Relaxed crystal structures

C2F6 (C2/m), relaxed in r2SCAN+rVV10:
{"group": "C2/m", "cell": {"a": 4.629, "b": 7.934, "c": 5.322, "beta": 109.94}, "sites": [["C", "4i", 0.0482, 0, 0.1541], ["F", "4i", 0.202, 0, 0.7753], ["F", "8j", 0.2143, 0.1368, 0.2534]]}
